Relaxed structures: F-43m GaP(110) on Pna21 CdP2(110)

3 cells of GaP(110) on 1 of CdP2(110), with [001] along [001]; the film is strained by −2.0% and −4.9% in the plane and +2.5% along its normal. The learned potential PET-MAD placed the film on the substrate, for up to three pairs of terminations. DFT then relaxed up to 6 Å on each side of the interface, with the rest of the substrate held and the rest of the film rigid, and the same atoms of each slab alone.

The interface (16 Cd, 30 Ga and 62 P atoms), relaxed in r2SCAN+rVV10:
108
Lattice="5.1701 0 0 0 11.2949 0 0 0 50.4" pbc="T T F"
P 0.976 3.794 6.916
Cd 5.105 5.993 6.892
P 3.221 9.581 6.851
P 4.309 2.544 7.125
Cd 4.967 0.154 7.375
P 4.224 8.005 7.926
P 1.794 10.247 8.426
P 1.817 4.218 8.911
P 3.459 2.763 9.107
P 0.753 8.547 9.249
Cd 2.494 6.636 9.349
Cd 2.604 0.572 10.225
Cd 0.042 3.711 10.731
Cd 0.003 8.829 11.691
P 0.772 1.453 11.814
P 3.357 6.992 11.754
P 4.375 11.218 12.015
P 4.375 5.267 12.572
P 1.79 7.653 13.149
P 1.79 1.702 13.707
P 3.357 0.171 13.908
Cd 2.588 4.091 14.03
P 0.772 5.928 13.967
Cd 2.588 9.221 14.981
Cd 0.003 1.115 15.485
Cd 0.003 6.245 16.435
P 3.357 4.408 16.499
P 0.772 10.164 16.558
P 4.375 8.634 16.759
P 4.375 2.683 17.317
P 1.79 5.069 17.893
P 1.79 10.413 18.451
P 0.772 3.344 18.712
P 3.357 8.882 18.652
Cd 2.588 1.507 18.774
Cd 2.555 6.646 19.856
Cd 0.035 9.777 20.194
P 3.431 1.796 21.122
Cd 5.078 3.748 21.136
P 0.72 7.637 21.521
P 4.335 6.114 21.76
P 4.433 0.086 21.951
P 1.743 2.422 22.342
P 0.883 0.711 23.31
P 1.694 7.959 23.445
Cd 2.732 10.26 23.437
P 3.069 6.213 23.601
Cd 2.198 3.897 24.22
Ga 0.273 8.315 25.521
Ga 0.068 0.903 25.587
P 4.108 6.431 25.555
P 4.074 10.191 25.56
P 3.905 2.76 25.685
Ga 0.258 4.487 25.669
P 1.45 0.808 27.516
P 1.476 8.335 27.529
Ga 2.823 10.223 27.545
Ga 2.763 6.429 27.575
Ga 2.769 2.711 27.669
P 1.411 4.587 27.692
Ga 0.22 0.792 29.532
P 4.03 6.475 29.546
Ga 0.21 8.346 29.54
P 4.049 2.676 29.6
Ga 0.172 4.587 29.621
P 4.028 10.22 29.552
P 1.453 0.808 31.539
Ga 2.782 2.691 31.539
P 1.453 4.573 31.539
Ga 2.782 6.456 31.539
P 1.453 8.338 31.539
Ga 2.782 10.221 31.539
Ga 0.197 0.808 33.509
P 4.038 2.691 33.509
Ga 0.197 4.573 33.509
P 4.038 6.456 33.509
Ga 0.197 8.338 33.509
P 4.038 10.221 33.509
P 1.453 0.808 35.479
Ga 2.782 2.691 35.479
P 1.453 4.573 35.479
Ga 2.782 6.456 35.479
P 1.453 8.338 35.479
Ga 2.782 10.221 35.479
Ga 0.197 0.808 37.449
P 4.038 2.691 37.449
Ga 0.197 4.573 37.449
P 4.038 6.456 37.449
Ga 0.197 8.338 37.449
P 4.038 10.221 37.449
P 1.427 0.808 39.437
Ga 2.762 2.69 39.386
P 1.427 4.573 39.437
Ga 2.762 6.455 39.386
P 1.427 8.338 39.437
Ga 2.762 10.22 39.386
P 4.03 2.688 41.349
P 4.03 6.453 41.349
P 4.03 10.218 41.349
Ga 0.199 0.806 41.469
Ga 0.199 4.571 41.469
Ga 0.199 8.336 41.469
Ga 2.396 2.687 42.975
Ga 2.396 6.451 42.975
Ga 2.396 10.216 42.975
P 1.257 0.803 43.596
P 1.257 4.568 43.596
P 1.257 8.333 43.596

The strained slab of F-43m GaP(110) alone (30 Ga and 30 P atoms), relaxed in r2SCAN+rVV10:
60
Lattice="5.1701 0 0 0 11.2949 0 0 0 32" pbc="T T F"
P 3.844 2.689 6.881
P 3.844 6.454 6.881
P 3.844 10.219 6.881
Ga 4.984 0.807 7.512
Ga 4.984 4.572 7.512
Ga 4.984 8.337 7.512
Ga 2.799 2.689 9.012
Ga 2.799 6.454 9.012
Ga 2.799 10.219 9.012
P 1.452 0.807 9.13
P 1.452 4.572 9.13
P 1.452 8.337 9.13
P 4.016 2.689 11.047
P 4.016 6.454 11.047
P 4.016 10.219 11.047
Ga 0.185 0.807 11.1
Ga 0.185 4.572 11.1
Ga 0.185 8.337 11.1
P 1.456 0.807 13.044
Ga 2.785 2.689 13.044
P 1.456 4.572 13.044
Ga 2.785 6.454 13.044
P 1.456 8.337 13.044
Ga 2.785 10.219 13.044
Ga 0.2 0.806 15.014
P 4.041 2.689 15.014
Ga 0.2 4.572 15.014
P 4.041 6.454 15.014
Ga 0.2 8.336 15.014
P 4.041 10.219 15.014
P 1.456 0.807 16.985
Ga 2.785 2.689 16.985
P 1.456 4.572 16.985
Ga 2.785 6.454 16.985
P 1.456 8.337 16.985
Ga 2.785 10.219 16.985
Ga 0.2 0.806 18.955
P 4.041 2.689 18.955
Ga 0.2 4.572 18.955
P 4.041 6.454 18.955
Ga 0.2 8.336 18.955
P 4.041 10.219 18.955
P 1.43 0.806 20.943
Ga 2.765 2.689 20.892
P 1.43 4.571 20.943
Ga 2.765 6.454 20.892
P 1.43 8.336 20.943
Ga 2.765 10.219 20.892
P 4.033 2.686 22.855
P 4.033 6.451 22.855
P 4.033 10.216 22.855
Ga 0.202 0.804 22.974
Ga 0.202 4.569 22.974
Ga 0.202 8.334 22.974
Ga 2.399 2.685 24.481
Ga 2.399 6.45 24.481
Ga 2.399 10.215 24.481
P 1.26 0.802 25.102
P 1.26 4.567 25.102
P 1.26 8.332 25.102
